Relaxed surfaces of HfGd7SiV7O32 (I222)

Miller indices refer to the conventional cell with roughly a = 10.1 Å, b = 10.1 Å, c = 12.6 Å. A slab's termination, or an adsorbate's site, needn't be the most stable one. Unless it was free, the lattice is the bulk crystal's, which may come from another functional.

A (110) slab (14 Gd, 2 Hf, 64 O, 2 Si and 14 V atoms, net moment 14 μB), relaxed in r2SCAN with the first 40 atoms held:
96
Lattice="9.5093 0 0 -1.1835 9.4354 0 0 0 28.8703" pbc="T T F"
O 3.357 1.877 12.543
V 3.124 3.544 12.482
O 1.433 3.6 12.542
Gd 4.804 0.045 12.57
Gd 0.967 1.215 12.582
O 8.48 2.3 12.575
Si 6.842 2.354 12.57
O 6.584 3.973 12.565
Gd 8.879 4.663 12.57
Gd 5.259 5.818 12.557
O 7.567 6.578 12.597
O 3.204 7.001 12.565
V 1.495 7.072 12.57
O 5.619 8.273 12.597
O 1.212 8.758 12.575
V 7.301 8.249 12.657
O 6.156 1.568 13.834
O 3.837 4.341 13.816
O 0.78 6.267 13.898
O 7.99 9.04 14.05
O 5.565 6.278 14.84
O 3.225 9.072 14.82
O 1.284 1.453 14.87
O 8.625 4.332 14.867
Gd 5.827 1.182 16.048
O 8.296 1.762 16.137
V 2.056 2.315 16.135
O 3.753 2.282 16.124
O 6.238 3.55 16.138
V 7.946 3.47 16.144
O 1.812 3.995 16.146
Gd 4.17 4.711 16.135
O 2.761 6.619 16.131
V 6.285 7.108 16.135
O 7.999 7.138 16.142
V 2.469 8.303 16.125
O 0.73 8.438 16.133
O 6.101 8.812 16.128
Hf -1.176 9.429 16.135
Gd 0.462 5.916 16.221
O 1.392 1.539 7.688
O 8.62 4.395 7.683
O 5.33 6.053 7.747
O 3.3 9.091 7.731
O 8.065 1.85 8.817
O 3.886 2.508 8.834
O 2.021 4.161 8.787
O 7.904 7.001 8.815
O 0.838 8.216 8.835
V 2.133 2.406 8.875
V 7.851 3.581 8.896
O 6.095 3.707 8.937
V 6.182 7 8.865
V 2.586 8.23 8.934
O 5.968 8.707 8.858
O 2.927 6.5 8.964
Gd 0.031 0.025 9.088
Hf 4.209 4.76 9.131
Gd 0.453 5.859 9.06
Gd 5.785 1.192 9.161
O 1.423 1.635 10.24
O 8.624 4.309 10.237
O 5.486 6.185 10.237
O 3.201 9.078 10.291
O 3.847 4.36 11.092
O 0.76 6.244 11.234
O 6.153 1.574 11.29
O 8.019 9.065 11.301
O 1.301 1.437 17.388
O 8.611 4.31 17.446
O 5.541 6.293 17.415
O 3.247 9.09 17.388
O 7.984 9.048 18.153
O 6.15 1.565 18.336
O 3.854 4.313 18.351
O 0.846 6.324 18.359
Gd 1.059 1.059 19.645
O 7.477 6.54 19.647
V 7.267 8.226 19.575
O 1.414 3.48 19.73
V 3.128 3.503 19.726
Gd -0.494 4.793 19.734
Gd 5.095 5.862 19.674
Si 1.483 7.049 19.721
O 3.137 7.038 19.747
O 5.558 8.256 19.708
O 1.262 8.687 19.721
Gd 3.551 9.396 19.657
O 3.356 1.793 19.792
V 6.83 2.324 19.753
O 8.557 2.269 19.824
O 6.58 4.036 19.86
O 8.018 9.018 20.81
O 6.065 1.439 20.937
O 0.728 6.202 20.859
O 3.827 4.355 20.956
